Relaxed structures from a DFT study of B on Si's site at the Si core of the basal 30° Shockley partial in SiC (P63mc)

They can include metastable forms and reference structures, such as a clean host or a free molecule. Learned potentials proposed many of the starting structures, and made any amorphous part.

The defect in the perfect supercell (BC448Si447, charge +1), relaxed in r2SCAN:
896
Lattice="18.6574 -20.1532 -1.5388 18.6574 20.1532 1.5388 0 0 12.3107" pbc="T T T"
Si 17.79 -17.667 -0.022
C 17.775 -15.757 -0.006
Si 15.999 -15.125 -0.004
Si 21.316 -15.123 -0.003
C 15.995 -13.233 0
C 21.321 -13.232 -0.001
Si 14.218 -12.599 -0.001
Si 19.544 -12.599 -0.001
Si 24.875 -12.596 0
C 14.216 -10.704 0
C 19.545 -10.703 0
C 24.876 -10.702 0
Si 10.661 -10.078 0
Si 15.993 -10.079 0
Si 21.322 -10.079 0
Si 26.653 -10.078 0
C 10.66 -8.19 0
C 15.991 -8.19 0
C 21.322 -8.19 0
C 26.654 -8.189 -0.001
Si 7.105 -7.558 0
Si 12.437 -7.559 0
Si 17.768 -7.559 0
Si 23.099 -7.558 0
Si 28.431 -7.558 0
C 7.103 -5.663 0
C 12.435 -5.664 0
C 17.768 -5.664 0
C 23.1 -5.664 -0.001
C 28.432 -5.663 -0.001
Si 5.324 -5.037 0
Si 10.658 -5.04 0
Si 15.99 -5.04 -0.001
Si 21.323 -5.04 -0.001
Si 26.655 -5.039 -0.001
Si 31.988 -5.038 -0.002
C 10.657 -3.151 0
C 15.99 -3.151 0
C 21.323 -3.151 -0.001
C 26.657 -3.151 -0.001
C 31.99 -3.151 -0.002
C 5.325 -3.149 0.001
Si 3.544 -2.512 0
Si 8.879 -2.519 0
Si 14.213 -2.52 0
Si 19.546 -2.52 -0.001
Si 24.879 -2.52 -0.001
Si 30.214 -2.519 -0.002
C 3.546 -0.623 0.003
C 8.879 -0.625 0.002
C 14.213 -0.625 0
C 19.546 -0.626 0
C 24.881 -0.625 -0.001
C 30.218 -0.625 -0.001
C 35.652 -0.59 -0.003
B 0.021 0.026 0.015
Si 5.32 0 0.004
Si 10.657 -0.001 0.002
Si 15.991 -0.002 0
Si 21.324 -0.001 0
Si 26.659 -0.001 -0.001
Si 32.002 0 -0.001
C 0.825 -0.582 1.435
C 18.659 -18.266 1.539
Si 20.433 -17.636 1.54
C 15.108 -15.742 1.538
C 20.435 -15.742 1.541
Si 18.656 -15.124 1.533
C 13.329 -13.229 1.538
C 18.657 -13.232 1.538
C 23.987 -13.228 1.539
Si 16.881 -12.599 1.537
Si 22.209 -12.598 1.538
C 11.55 -10.702 1.538
C 16.88 -10.703 1.539
C 22.21 -10.703 1.538
Si 13.327 -10.079 1.539
Si 18.657 -10.079 1.539
Si 23.987 -10.078 1.539
C 7.994 -8.189 1.539
C 13.326 -8.19 1.538
C 18.657 -8.19 1.539
C 23.988 -8.189 1.538
C 29.32 -8.189 1.538
Si 9.771 -7.558 1.539
Si 15.103 -7.559 1.539
Si 20.434 -7.559 1.539
Si 25.765 -7.558 1.539
C 9.769 -5.663 1.539
C 15.102 -5.664 1.539
C 20.434 -5.664 1.538
C 25.766 -5.663 1.538
C 31.098 -5.663 1.537
Si 7.991 -5.039 1.538
Si 13.324 -5.04 1.538
Si 18.656 -5.04 1.538
Si 23.989 -5.04 1.538
Si 29.322 -5.039 1.537
C 7.991 -3.15 1.539
C 13.323 -3.151 1.539
C 18.657 -3.151 1.538
C 23.99 -3.151 1.538
C 29.323 -3.151 1.537
Si 6.212 -2.518 1.539
Si 11.546 -2.52 1.539
Si 16.879 -2.52 1.538
Si 22.212 -2.52 1.538
Si 27.546 -2.52 1.537
Si 32.884 -2.516 1.532
C 6.212 -0.625 1.54
C 11.546 -0.625 1.54
C 16.879 -0.625 1.539
C 22.214 -0.625 1.538
C 27.549 -0.625 1.537
C 32.898 -0.625 1.529
Si 2.622 0.001 1.523
Si 7.989 -0.001 1.541
Si 13.324 -0.002 1.54
Si 18.657 -0.002 1.539
Si 23.991 -0.001 1.538
Si 29.328 0 1.537
Si 34.701 0 1.515
C 2.66 1.887 1.54
C 7.99 1.887 1.54
C 13.324 1.887 1.539
C 18.657 1.887 1.538
C 23.99 1.887 1.538
C 29.324 1.887 1.537
C 34.656 1.886 1.536
Si 4.435 2.518 1.54
Si 9.769 2.519 1.54
Si 15.102 2.518 1.539
Si 20.434 2.518 1.539
Si 25.767 2.519 1.538
Si 31.102 2.519 1.537
C 4.439 4.412 1.539
C 9.77 4.413 1.539
C 15.102 4.413 1.539
C 20.434 4.413 1.538
C 25.766 4.413 1.538
C 31.098 4.412 1.538
Si 7.992 5.038 1.539
Si 13.325 5.037 1.538
Si 18.657 5.037 1.538
Si 23.989 5.037 1.538
Si 29.322 5.037 1.537
C 7.995 6.926 1.539
C 13.325 6.925 1.539
C 18.657 6.925 1.538
C 23.988 6.925 1.538
C 29.32 6.925 1.538
Si 11.549 7.557 1.539
Si 16.88 7.557 1.538
Si 22.211 7.557 1.538
Si 27.543 7.557 1.538
C 11.55 9.452 1.539
C 16.88 9.451 1.538
C 22.211 9.451 1.539
C 27.542 9.451 1.538
Si 13.327 10.076 1.539
Si 18.657 10.076 1.539
Si 23.987 10.076 1.539
C 13.328 11.965 1.538
C 18.657 11.964 1.538
C 23.986 11.965 1.539
Si 15.106 12.597 1.538
Si 20.434 12.597 1.539
C 15.107 14.491 1.538
C 20.433 14.489 1.539
Si 18.657 15.116 1.537
C 18.658 16.989 1.539
Si 16.908 17.673 1.535
Si 0.008 0.001 3.037
Si 17.774 -17.637 3.076
C 17.771 -15.742 3.077
Si 15.995 -15.117 3.076
Si 21.32 -15.116 3.078
C 15.993 -13.229 3.077
C 21.322 -13.228 3.078
Si 14.216 -12.597 3.077
Si 19.544 -12.599 3.076
Si 24.874 -12.596 3.078
C 14.215 -10.702 3.077
C 19.545 -10.703 3.077
C 24.876 -10.702 3.078
Si 10.661 -10.078 3.078
Si 15.992 -10.079 3.078
Si 21.322 -10.079 3.078
Si 26.653 -10.077 3.078
C 10.66 -8.189 3.077
C 15.991 -8.19 3.077
C 21.322 -8.19 3.077
C 26.654 -8.189 3.077
Si 7.106 -7.558 3.078
Si 12.437 -7.559 3.078
Si 17.768 -7.559 3.078
Si 23.099 -7.558 3.078
Si 28.431 -7.558 3.077
C 7.104 -5.663 3.077
C 12.435 -5.664 3.078
C 17.768 -5.664 3.077
C 23.1 -5.664 3.077
C 28.432 -5.663 3.076
Si 5.325 -5.037 3.077
Si 10.658 -5.04 3.077
Si 15.99 -5.04 3.077
Si 21.323 -5.04 3.077
Si 26.655 -5.04 3.076
Si 31.988 -5.038 3.074
C 10.657 -3.151 3.078
C 15.99 -3.151 3.078
C 21.323 -3.151 3.077
C 26.657 -3.151 3.076
C 5.324 -3.149 3.078
C 31.991 -3.149 3.074
Si 3.541 -2.515 3.073
Si 8.879 -2.519 3.078
Si 14.213 -2.52 3.078
Si 19.546 -2.52 3.077
Si 24.879 -2.52 3.076
Si 30.214 -2.519 3.073
C 3.532 -0.623 3.069
C 8.878 -0.625 3.079
C 14.212 -0.625 3.078
C 19.547 -0.626 3.077
C 24.881 -0.625 3.077
C 30.22 -0.625 3.073
C 35.542 -0.623 3.076
Si 5.314 -0.001 3.075
Si 10.657 -0.001 3.079
Si 15.99 -0.002 3.078
Si 21.324 -0.001 3.077
Si 26.659 -0.001 3.077
Si 32.004 0 3.071
C 5.324 1.887 3.078
C 10.657 1.887 3.078
C 15.99 1.887 3.078
C 21.324 1.887 3.077
C 26.657 1.887 3.076
C 31.992 1.887 3.074
Si 7.102 2.519 3.079
Si 12.435 2.519 3.078
Si 17.768 2.518 3.078
Si 23.101 2.518 3.077
Si 28.434 2.519 3.076
Si 33.772 2.517 3.074
C 7.104 4.413 3.078
C 12.435 4.413 3.078
C 17.768 4.413 3.077
C 23.1 4.413 3.077
C 28.432 4.413 3.076
Si 5.326 5.037 3.077
Si 10.658 5.038 3.078
Si 15.991 5.037 3.077
Si 21.323 5.037 3.077
Si 26.655 5.037 3.076
Si 31.988 5.036 3.075
C 10.66 6.926 3.078
C 15.991 6.925 3.078
C 21.323 6.925 3.077
C 26.654 6.925 3.077
Si 8.883 7.557 3.078
Si 14.214 7.557 3.077
Si 19.546 7.557 3.077
Si 24.877 7.557 3.077
Si 30.209 7.556 3.076
C 8.884 9.452 3.078
C 14.215 9.451 3.077
C 19.546 9.451 3.078
C 24.876 9.452 3.077
Si 10.662 10.076 3.078
Si 15.993 10.076 3.078
Si 21.322 10.076 3.078
Si 26.653 10.075 3.078
C 15.993 11.964 3.077
C 21.322 11.964 3.078
Si 12.44 12.596 3.077
Si 17.77 12.597 3.078
Si 23.097 12.598 3.078
C 17.77 14.489 3.077
C 23.094 14.493 3.078
Si 15.998 15.122 3.072
Si 21.315 15.123 3.075
C 16.002 17.01 3.071
C 21.312 17.012 3.076
Si 19.527 17.677 3.051
C 18.658 -18.266 4.617
Si 20.434 -17.634 4.619
C 15.106 -15.741 4.616
C 20.434 -15.74 4.617
Si 18.657 -15.117 4.616
C 13.328 -13.228 4.616
C 18.657 -13.229 4.617
C 23.987 -13.227 4.617
Si 16.881 -12.597 4.616
Si 22.209 -12.596 4.617
C 11.55 -10.702 4.616
C 16.88 -10.703 4.616
C 22.211 -10.702 4.617
Si 13.327 -10.078 4.617
Si 18.657 -10.079 4.617
Si 23.988 -10.078 4.617
C 7.994 -8.189 4.616
C 13.325 -8.19 4.616
C 18.657 -8.19 4.616
C 23.988 -8.189 4.616
C 29.32 -8.189 4.616
Si 9.771 -7.558 4.617
Si 15.103 -7.559 4.617
Si 20.434 -7.559 4.617
Si 25.765 -7.558 4.616
C 9.769 -5.663 4.616
C 15.101 -5.664 4.616
C 20.434 -5.664 4.616
C 25.766 -5.663 4.615
C 31.099 -5.662 4.614
Si 7.991 -5.039 4.616
Si 13.324 -5.04 4.616
Si 18.657 -5.04 4.616
Si 23.989 -5.04 4.615
Si 29.322 -5.039 4.614
C 7.99 -3.15 4.617
C 13.323 -3.151 4.617
C 18.657 -3.151 4.616
C 23.99 -3.151 4.616
C 29.324 -3.15 4.614
Si 6.211 -2.518 4.616
Si 11.546 -2.52 4.617
Si 16.879 -2.52 4.616
Si 22.213 -2.52 4.615
Si 27.546 -2.52 4.614
Si 32.877 -2.518 4.613
C 0.885 -0.623 4.604
C 6.208 -0.624 4.616
C 11.545 -0.625 4.618
C 16.879 -0.625 4.617
C 22.214 -0.625 4.616
C 27.549 -0.625 4.614
C 32.88 -0.625 4.614
Si 2.659 0 4.615
Si 7.987 -0.001 4.617
Si 13.323 -0.002 4.618
Si 18.657 -0.002 4.617
Si 23.992 -0.001 4.616
Si 29.329 0 4.614
Si 34.66 0.001 4.614
C 2.663 1.888 4.618
C 7.99 1.887 4.617
C 13.323 1.887 4.617
C 18.657 1.887 4.616
C 23.991 1.887 4.616
C 29.325 1.887 4.614
C 34.654 1.887 4.615
Si 4.439 2.519 4.619
Si 9.769 2.519 4.617
Si 15.102 2.518 4.617
Si 20.434 2.518 4.616
Si 25.768 2.519 4.616
Si 31.102 2.518 4.615
C 4.441 4.413 4.617
C 9.77 4.413 4.617
C 15.101 4.413 4.616
C 20.434 4.413 4.616
C 25.767 4.413 4.615
C 31.099 4.412 4.615
Si 7.992 5.038 4.617
Si 13.324 5.037 4.616
Si 18.657 5.037 4.616
Si 23.989 5.037 4.615
Si 29.322 5.037 4.614
C 7.994 6.926 4.617
C 13.325 6.926 4.617
C 18.657 6.925 4.616
C 23.988 6.925 4.616
C 29.32 6.925 4.616
Si 11.549 7.557 4.616
Si 16.88 7.557 4.616
Si 22.211 7.557 4.616
Si 27.543 7.557 4.615
C 11.55 9.452 4.616
C 16.881 9.451 4.616
C 22.211 9.451 4.616
C 27.542 9.451 4.616
Si 13.328 10.076 4.617
Si 18.658 10.076 4.617
Si 23.987 10.076 4.616
C 13.328 11.965 4.615
C 18.658 11.964 4.616
C 23.986 11.965 4.616
Si 15.106 12.598 4.615
Si 20.434 12.597 4.616
C 15.107 14.493 4.613
C 20.433 14.492 4.616
Si 18.659 15.124 4.61
C 18.661 17.012 4.609
Si 16.883 17.641 4.611
Si 19.543 17.639 6.149
Si 17.773 -17.637 6.161
C 17.77 -15.742 6.156
Si 15.995 -15.118 6.155
Si 21.32 -15.116 6.156
C 15.993 -13.229 6.155
C 21.322 -13.228 6.156
Si 14.216 -12.597 6.155
Si 19.544 -12.599 6.156
Si 24.874 -12.596 6.155
C 14.215 -10.703 6.155
C 19.545 -10.704 6.156
C 24.876 -10.702 6.156
Si 10.661 -10.078 6.156
Si 15.992 -10.079 6.156
Si 21.322 -10.079 6.156
Si 26.653 -10.077 6.156
C 10.66 -8.189 6.155
C 15.991 -8.19 6.155
C 21.322 -8.19 6.155
C 26.654 -8.189 6.155
Si 7.106 -7.558 6.156
Si 12.437 -7.559 6.156
Si 17.768 -7.559 6.155
Si 23.099 -7.558 6.155
Si 28.432 -7.557 6.155
C 7.104 -5.663 6.155
C 12.435 -5.664 6.155
C 17.768 -5.664 6.155
C 23.1 -5.664 6.154
C 28.433 -5.663 6.154
Si 5.326 -5.039 6.155
Si 10.657 -5.04 6.155
Si 15.99 -5.04 6.155
Si 21.323 -5.04 6.154
Si 26.656 -5.039 6.154
Si 31.988 -5.038 6.153
C 5.326 -3.151 6.156
C 10.656 -3.151 6.156
C 15.99 -3.151 6.155
C 21.323 -3.151 6.155
C 26.657 -3.15 6.154
C 31.989 -3.15 6.154
Si 3.547 -2.518 6.156
Si 8.878 -2.519 6.156
Si 14.213 -2.52 6.155
Si 19.546 -2.52 6.155
Si 24.88 -2.52 6.154
Si 30.212 -2.519 6.153
C 3.546 -0.625 6.158
C 8.875 -0.625 6.157
C 14.212 -0.625 6.156
C 19.547 -0.626 6.155
C 24.882 -0.625 6.154
C 30.214 -0.625 6.154
C 35.54 -0.625 6.154
Si 0.003 -0.001 6.158
Si 5.322 0 6.159
Si 10.655 -0.001 6.157
Si 15.99 -0.002 6.156
Si 21.324 -0.001 6.155
Si 26.66 -0.001 6.155
Si 31.993 0 6.155
C 5.326 1.888 6.157
C 10.656 1.887 6.156
C 15.99 1.887 6.155
C 21.324 1.887 6.155
C 26.658 1.887 6.154
C 31.989 1.887 6.153
Si 7.103 2.519 6.157
Si 12.435 2.519 6.156
Si 17.768 2.518 6.155
Si 23.101 2.518 6.155
Si 28.435 2.518 6.155
Si 33.767 2.519 6.156
C 7.105 4.413 6.156
C 12.435 4.413 6.155
C 17.768 4.413 6.155
C 23.1 4.413 6.154
C 28.433 4.412 6.154
Si 5.327 5.038 6.156
Si 10.658 5.038 6.155
Si 15.991 5.037 6.155
Si 21.323 5.037 6.154
Si 26.655 5.037 6.154
Si 31.987 5.037 6.154
C 10.66 6.926 6.156
C 15.991 6.925 6.155
C 21.323 6.925 6.155
C 26.654 6.925 6.155
Si 8.883 7.557 6.155
Si 14.215 7.557 6.155
Si 19.546 7.557 6.155
Si 24.877 7.557 6.154
Si 30.208 7.556 6.154
C 8.884 9.452 6.155
C 14.215 9.452 6.155
C 19.546 9.451 6.155
C 24.876 9.451 6.155
Si 10.662 10.076 6.155
Si 15.993 10.077 6.155
Si 21.322 10.076 6.155
Si 26.653 10.075 6.155
C 15.993 11.966 6.154
C 21.322 11.964 6.155
Si 12.44 12.596 6.155
Si 17.771 12.598 6.154
Si 23.098 12.596 6.155
C 17.772 14.494 6.153
C 23.097 14.49 6.155
Si 15.995 15.117 6.152
Si 21.32 15.116 6.154
C 15.996 17.004 6.153
C 21.32 17.003 6.155
C 18.657 -18.267 7.695
Si 20.431 -17.637 7.699
C 15.107 -15.742 7.694
C 20.434 -15.743 7.694
Si 18.656 -15.125 7.699
C 13.328 -13.229 7.694
C 18.657 -13.233 7.696
C 23.986 -13.228 7.695
Si 16.881 -12.599 7.694
Si 22.209 -12.598 7.695
C 11.55 -10.702 7.694
C 16.88 -10.704 7.694
C 22.21 -10.703 7.695
Si 13.327 -10.079 7.695
Si 18.657 -10.079 7.695
Si 23.987 -10.078 7.695
C 7.994 -8.189 7.694
C 13.326 -8.19 7.694
C 18.657 -8.19 7.694
C 23.988 -8.189 7.694
C 29.32 -8.189 7.693
Si 9.771 -7.558 7.695
Si 15.103 -7.559 7.694
Si 20.434 -7.559 7.694
Si 25.765 -7.558 7.694
C 9.769 -5.663 7.694
C 15.101 -5.664 7.694
C 20.434 -5.664 7.694
C 25.766 -5.663 7.693
C 31.099 -5.662 7.693
Si 7.991 -5.039 7.694
Si 13.324 -5.04 7.694
Si 18.656 -5.04 7.693
Si 23.989 -5.04 7.693
Si 29.322 -5.039 7.693
C 7.99 -3.15 7.695
C 13.323 -3.151 7.694
C 18.657 -3.151 7.694
C 23.99 -3.151 7.693
C 29.324 -3.15 7.693
Si 6.21 -2.519 7.695
Si 11.546 -2.52 7.694
Si 16.879 -2.52 7.694
Si 22.213 -2.52 7.693
Si 27.546 -2.52 7.693
Si 32.877 -2.518 7.693
C 0.884 -0.624 7.708
C 6.207 -0.625 7.7
C 11.545 -0.625 7.695
C 16.88 -0.625 7.694
C 22.214 -0.625 7.693
C 27.549 -0.625 7.694
C 32.879 -0.625 7.693
Si 2.658 0 7.703
Si 7.987 -0.001 7.698
Si 13.323 -0.002 7.695
Si 18.657 -0.002 7.694
Si 23.992 -0.001 7.694
Si 29.328 -0.001 7.695
Si 34.658 0 7.698
C 2.663 1.888 7.696
C 7.99 1.887 7.696
C 13.323 1.887 7.694
C 18.657 1.887 7.694
C 23.991 1.887 7.693
C 29.324 1.887 7.693
C 34.653 1.887 7.693
Si 4.438 2.519 7.697
Si 9.769 2.519 7.696
Si 15.102 2.518 7.694
Si 20.434 2.518 7.694
Si 25.768 2.519 7.693
Si 31.102 2.518 7.695
C 4.441 4.413 7.695
C 9.77 4.413 7.695
C 15.101 4.413 7.694
C 20.434 4.413 7.693
C 25.767 4.413 7.693
C 31.099 4.412 7.694
Si 7.992 5.038 7.694
Si 13.324 5.037 7.694
Si 18.657 5.037 7.693
Si 23.989 5.037 7.693
Si 29.322 5.037 7.693
C 7.994 6.926 7.695
C 13.326 6.926 7.694
C 18.657 6.925 7.694
C 23.989 6.925 7.693
C 29.32 6.925 7.694
Si 11.549 7.557 7.694
Si 16.88 7.557 7.693
Si 22.211 7.557 7.693
Si 27.543 7.557 7.693
C 11.55 9.452 7.694
C 16.88 9.452 7.694
C 22.211 9.451 7.694
C 27.542 9.451 7.694
Si 13.327 10.076 7.694
Si 18.657 10.077 7.694
Si 23.988 10.075 7.694
C 13.328 11.965 7.693
C 18.657 11.965 7.694
C 23.987 11.964 7.694
Si 15.106 12.597 7.694
Si 20.434 12.596 7.694
C 15.107 14.491 7.693
C 20.434 14.49 7.694
Si 18.658 15.118 7.693
C 18.659 17.005 7.694
Si 16.882 17.636 7.692
C 17.775 -15.758 9.24
Si 16 -15.125 9.234
Si 21.316 -15.123 9.236
C 15.995 -13.233 9.233
C 21.321 -13.232 9.235
Si 14.218 -12.599 9.232
Si 19.544 -12.599 9.233
Si 24.875 -12.596 9.233
C 14.216 -10.704 9.233
C 19.545 -10.704 9.233
C 24.876 -10.702 9.233
Si 10.661 -10.078 9.233
Si 15.992 -10.079 9.233
Si 21.322 -10.079 9.234
Si 26.653 -10.077 9.233
C 10.66 -8.189 9.233
C 15.991 -8.19 9.233
C 21.322 -8.19 9.233
C 26.654 -8.189 9.232
Si 7.105 -7.558 9.233
Si 12.437 -7.559 9.233
Si 17.768 -7.559 9.233
Si 23.099 -7.558 9.233
Si 28.431 -7.558 9.233
C 7.103 -5.663 9.233
C 12.435 -5.664 9.233
C 17.768 -5.664 9.233
C 23.1 -5.664 9.232
C 28.432 -5.663 9.232
Si 5.325 -5.038 9.233
Si 10.658 -5.04 9.233
Si 15.99 -5.04 9.232
Si 21.323 -5.04 9.232
Si 26.655 -5.039 9.231
Si 31.988 -5.038 9.232
C 10.657 -3.151 9.234
C 15.99 -3.151 9.233
C 21.323 -3.151 9.232
C 26.657 -3.151 9.232
C 5.323 -3.149 9.235
C 31.99 -3.15 9.233
Si 3.54 -2.515 9.237
Si 8.879 -2.519 9.233
Si 14.213 -2.52 9.233
Si 19.546 -2.52 9.232
Si 24.879 -2.52 9.232
Si 30.214 -2.519 9.232
C 3.531 -0.624 9.247
C 8.878 -0.625 9.235
C 14.212 -0.625 9.233
C 19.547 -0.626 9.233
C 24.881 -0.625 9.232
C 30.219 -0.625 9.234
C 35.54 -0.624 9.231
Si 5.314 0 9.243
Si 10.657 -0.001 9.235
Si 15.991 -0.002 9.233
Si 21.324 -0.001 9.233
Si 26.659 -0.001 9.233
Si 32.003 0 9.239
C 5.323 1.887 9.236
C 10.657 1.887 9.234
C 15.99 1.887 9.233
C 21.324 1.887 9.232
C 26.657 1.887 9.232
C 31.991 1.887 9.233
Si 7.102 2.519 9.236
Si 12.435 2.519 9.234
Si 17.768 2.518 9.233
Si 23.101 2.518 9.232
Si 28.435 2.519 9.233
Si 33.771 2.516 9.237
C 7.104 4.412 9.234
C 12.435 4.413 9.233
C 17.768 4.413 9.232
C 23.1 4.413 9.232
C 28.433 4.413 9.232
Si 5.326 5.037 9.234
Si 10.658 5.038 9.233
Si 15.991 5.037 9.232
Si 21.323 5.037 9.232
Si 26.655 5.037 9.232
Si 31.989 5.036 9.232
C 10.66 6.926 9.233
C 15.991 6.925 9.233
C 21.323 6.925 9.232
C 26.654 6.925 9.232
Si 8.883 7.557 9.233
Si 14.215 7.557 9.232
Si 19.546 7.557 9.232
Si 24.877 7.557 9.232
Si 30.209 7.556 9.232
C 8.884 9.452 9.233
C 14.215 9.452 9.233
C 19.546 9.451 9.232
C 24.876 9.451 9.233
Si 10.662 10.076 9.233
Si 15.993 10.077 9.233
Si 21.322 10.076 9.233
Si 26.653 10.075 9.233
C 15.993 11.966 9.233
C 21.322 11.964 9.233
Si 12.44 12.596 9.233
Si 17.77 12.598 9.234
Si 23.098 12.596 9.233
C 17.771 14.493 9.234
C 23.097 14.49 9.233
Si 15.995 15.116 9.232
Si 21.319 15.115 9.233
C 15.995 17.003 9.232
C 21.32 17.002 9.234
Si 19.542 17.638 9.237
Si 17.788 -17.67 9.26
Si 0.005 0 9.28
C 18.658 -18.386 10.772
Si 20.405 -17.665 10.776
C 20.427 -15.756 10.773
C 15.106 -15.743 10.771
Si 18.657 -15.122 10.771
C 13.328 -13.229 10.771
C 18.658 -13.231 10.772
C 23.987 -13.228 10.772
Si 16.882 -12.6 10.771
Si 22.209 -12.598 10.772
C 11.55 -10.702 10.772
C 16.88 -10.704 10.772
C 22.21 -10.703 10.772
Si 13.328 -10.079 10.772
Si 18.657 -10.079 10.772
Si 23.987 -10.078 10.772
C 7.994 -8.189 10.772
C 13.326 -8.19 10.772
C 18.657 -8.19 10.772
C 23.988 -8.189 10.771
C 29.32 -8.189 10.771
Si 9.771 -7.558 10.772
Si 15.103 -7.559 10.772
Si 20.434 -7.559 10.772
Si 25.765 -7.558 10.772
C 9.769 -5.663 10.772
C 15.102 -5.664 10.772
C 20.434 -5.664 10.771
C 25.766 -5.663 10.771
C 31.098 -5.663 10.771
Si 7.991 -5.039 10.772
Si 13.324 -5.04 10.771
Si 18.656 -5.04 10.771
Si 23.989 -5.04 10.771
Si 29.322 -5.039 10.77
C 7.991 -3.15 10.773
C 13.323 -3.151 10.772
C 18.657 -3.151 10.771
C 23.99 -3.151 10.771
C 29.323 -3.151 10.771
Si 6.211 -2.518 10.773
Si 11.546 -2.52 10.772
Si 16.879 -2.52 10.771
Si 22.212 -2.52 10.771
Si 27.546 -2.52 10.77
Si 32.884 -2.516 10.772
C 6.211 -0.625 10.775
C 11.546 -0.625 10.773
C 16.88 -0.625 10.772
C 22.214 -0.625 10.771
C 27.549 -0.625 10.771
C 32.897 -0.625 10.778
Si 2.62 0 10.799
Si 7.989 -0.001 10.775
Si 13.324 -0.002 10.773
Si 18.657 -0.002 10.772
Si 23.991 -0.001 10.771
Si 29.328 0 10.772
Si 34.699 0 10.798
C 2.658 1.886 10.775
C 7.99 1.887 10.773
C 13.324 1.887 10.772
C 18.657 1.887 10.771
C 23.99 1.887 10.771
C 29.324 1.887 10.771
C 34.654 1.886 10.771
Si 4.433 2.518 10.777
Si 9.769 2.519 10.773
Si 15.102 2.518 10.772
Si 20.434 2.518 10.771
Si 25.768 2.519 10.771
Si 31.102 2.518 10.772
C 4.439 4.411 10.774
C 9.77 4.413 10.772
C 15.101 4.413 10.771
C 20.434 4.413 10.771
C 25.766 4.413 10.771
C 31.098 4.412 10.771
Si 7.992 5.038 10.772
Si 13.325 5.037 10.771
Si 18.657 5.037 10.771
Si 23.989 5.037 10.771
Si 29.322 5.037 10.77
C 7.995 6.926 10.772
C 13.326 6.926 10.772
C 18.657 6.925 10.771
C 23.988 6.925 10.771
C 29.32 6.925 10.771
Si 11.549 7.557 10.771
Si 16.88 7.557 10.771
Si 22.211 7.557 10.771
Si 27.543 7.557 10.771
C 11.55 9.452 10.772
C 16.88 9.451 10.771
C 22.211 9.451 10.771
C 27.542 9.451 10.772
Si 13.328 10.076 10.772
Si 18.658 10.076 10.772
Si 23.987 10.076 10.772
C 13.328 11.965 10.771
C 18.657 11.964 10.771
C 23.986 11.965 10.772
Si 15.106 12.598 10.772
Si 20.434 12.597 10.773
C 15.107 14.492 10.773
C 20.433 14.491 10.772
Si 18.658 15.123 10.775
C 18.66 17.011 10.779
Si 16.882 17.64 10.772
C 0.825 -0.587 10.871
C 5.324 1.887 12.312
C 10.657 1.887 12.311
C 15.99 1.887 12.311
C 21.324 1.887 12.31
C 26.657 1.887 12.309
C 31.99 1.887 12.309
Si 7.103 2.519 12.313
Si 12.436 2.519 12.311
Si 17.768 2.518 12.311
Si 23.101 2.518 12.31
Si 28.434 2.519 12.31
Si 33.771 2.515 12.31
C 7.104 4.413 12.311
C 12.435 4.413 12.311
C 17.768 4.413 12.31
C 23.1 4.413 12.31
C 28.432 4.413 12.309
Si 5.326 5.037 12.311
Si 10.658 5.038 12.311
Si 15.991 5.037 12.31
Si 21.323 5.037 12.31
Si 26.655 5.037 12.309
Si 31.988 5.036 12.309
C 10.66 6.926 12.311
C 15.991 6.925 12.31
C 21.323 6.925 12.31
C 26.654 6.925 12.31
Si 8.883 7.557 12.311
Si 14.214 7.557 12.31
Si 19.546 7.557 12.31
Si 24.877 7.557 12.31
Si 30.209 7.556 12.31
C 8.884 9.451 12.311
C 14.215 9.451 12.31
C 19.546 9.451 12.31
C 24.876 9.452 12.311
Si 10.662 10.076 12.311
Si 15.993 10.076 12.311
Si 21.322 10.076 12.311
Si 26.653 10.075 12.311
C 15.993 11.964 12.31
C 21.322 11.964 12.31
Si 12.44 12.596 12.31
Si 17.77 12.597 12.31
Si 23.097 12.597 12.311
C 17.77 14.489 12.31
C 23.094 14.493 12.311
Si 15.997 15.122 12.312
Si 21.315 15.122 12.311
C 16.002 17.009 12.315
C 21.312 17.011 12.314
Si 19.526 17.675 12.332
